Relaxed structures: P-62m Pd2Si(11-21) on Fm-3m Pt(111)

1 cell of Pd2Si(11-21) on 8 of Pt(111), with [2-1-1-3] along [2-31]; the film is strained by +1.3% and −0.6% in the plane and +0.1% along its normal. The learned potential PET-MAD placed the film on the substrate, for up to three pairs of terminations. DFT then relaxed up to 6 Å on each side of the interface, with the rest of the substrate held and the rest of the film rigid, and the same atoms of each slab alone.

The interface (30 Pd, 48 Pt and 15 Si atoms), relaxed in r2SCAN+rVV10:
93
Lattice="-1.3914 7.2298 0 -6.9569 -2.4099 0 0 0 38.4" pbc="T T F"
Pt -5.564 -1.602 7.353
Pt -6.955 0.808 7.353
Pt -4.172 0.808 7.353
Pt -1.389 0.808 7.353
Pt -5.564 3.218 7.353
Pt -2.781 3.218 7.353
Pt -4.172 5.628 7.353
Pt -1.39 5.628 7.353
Pt -6.956 -0.803 9.645
Pt -4.173 -0.803 9.645
Pt -5.565 1.607 9.645
Pt -2.782 1.607 9.645
Pt -6.956 4.017 9.645
Pt -4.173 4.017 9.645
Pt -1.391 4.017 9.645
Pt -2.782 6.427 9.645
Pt -5.566 0 11.896
Pt -2.783 0 11.896
Pt 0 0 11.896
Pt -6.957 2.41 11.896
Pt -4.174 2.41 11.896
Pt -1.391 2.41 11.896
Pt -5.566 4.82 11.896
Pt -2.783 4.82 11.896
Pt -6.956 0.806 14.121
Pt -4.179 0.805 14.139
Pt -1.394 0.8 14.121
Pt -5.574 3.226 14.146
Pt -2.793 3.219 14.109
Pt -4.19 5.622 14.146
Pt -1.396 5.625 14.139
Pt -5.569 -1.606 14.159
Pt -6.975 -0.795 16.369
Pt -4.184 -0.811 16.422
Pt -5.573 1.607 16.379
Pt -2.79 1.614 16.364
Pt -6.956 4.026 16.423
Pt -4.179 4.018 16.419
Pt -1.403 4.017 16.365
Pt -2.788 6.43 16.379
Pt -5.607 -0.018 18.679
Pt -2.786 0.007 18.661
Pt -0.008 0.039 18.68
Pt -6.967 2.405 18.664
Pt -4.154 2.389 18.696
Pt -1.437 2.433 18.663
Pt -2.759 4.807 18.697
Pt -5.569 4.818 18.848
Si -5.55 2.731 20.542
Si -3.76 5.845 20.54
Si -6.137 -1.283 20.681
Pd -4.313 0.617 21.005
Pd -1.316 5.824 21.006
Pd -7.113 0.897 21.061
Pd -1.555 0.885 21.061
Pd -3.077 3.371 21.192
Pd -5.646 4.859 21.61
Si -3.138 1.332 22.942
Si -1.335 4.453 22.944
Pd -5.803 2.408 23.066
Pd -3.602 6.222 23.065
Pd -4.962 -0.278 23.487
Pd -0.846 2.089 23.536
Pd -7.81 4.428 23.485
Pd -3.312 3.513 23.958
Si -5.465 4.756 24.019
Si -1.032 0.067 25.211
Si -6.145 0.851 25.213
Pd -3.514 1.1 25.454
Pd -1.324 4.894 25.452
Pd -5.534 3.095 25.83
Pd -4.06 5.644 25.831
Pd -5.538 -1.63 25.884
Pd -1.001 2.179 26.355
Si -3.163 3.425 26.377
Si -3.892 -0.432 27.538
Si -7.143 3.582 27.538
Pd -1.298 -0.223 27.855
Pd -6.026 1.23 27.855
Pd -3.293 1.802 28.159
Pd -4.695 4.309 28.237
Pd -1.823 4.355 28.157
Pd -5.749 -1.505 28.606
Si -0.911 2.132 28.837
Pd -3.607 -0.253 30.019
Pd -7.159 3.243 30.019
Si -4.726 2.171 30.075
Si -2.859 5.417 30.069
Pd -2.387 2.985 30.522
Pd -0.834 0.422 30.585
Pd -6.345 0.507 30.585
Si -5.424 -1.694 30.992
Pd -4.779 4.359 31.019

The strained slab of P-62m Pd2Si(11-21) alone (30 Pd and 15 Si atoms), relaxed in r2SCAN+rVV10:
45
Lattice="-1.3914 7.2298 0 -6.9569 -2.4099 0 0 0 24" pbc="T T F"
Pd -4.165 0.148 6.876
Si -5.138 2.355 6.92
Pd -7.97 3.444 6.905
Si -3.399 5.761 6.861
Pd -6.923 0.848 7.244
Pd -1.461 0.801 7.206
Pd -2.886 3.342 7.167
Si -6.074 -1.371 7.351
Pd -5.372 4.641 7.619
Si -3.282 1.401 8.799
Si -1.4 4.483 8.856
Pd -5.912 2.413 9.285
Pd -3.701 6.364 9.278
Pd -5.056 -0.265 9.474
Pd -7.86 4.459 9.478
Pd -0.966 2.094 9.645
Pd -3.376 3.56 9.959
Si -5.503 4.781 10.088
Si -1.017 0.048 11.315
Si -6.128 0.835 11.32
Pd -3.483 1.104 11.422
Pd -1.312 4.845 11.423
Pd -5.543 -1.632 11.947
Pd -5.539 3.092 11.893
Pd -4.065 5.641 11.894
Pd -1.006 2.176 12.419
Si -3.168 3.423 12.441
Si -3.897 -0.435 13.601
Si -7.148 3.579 13.601
Pd -1.303 -0.226 13.918
Pd -6.031 1.227 13.918
Pd -3.298 1.799 14.222
Pd -1.827 4.352 14.22
Pd -4.7 4.306 14.301
Pd -5.754 -1.508 14.669
Si -0.915 2.129 14.9
Pd -3.612 -0.256 16.082
Si -4.731 2.168 16.138
Pd -7.164 3.24 16.082
Si -2.864 5.414 16.133
Pd -0.839 0.419 16.648
Pd -6.35 0.505 16.648
Pd -2.392 2.982 16.585
Si -5.429 -1.697 17.056
Pd -4.784 4.357 17.083
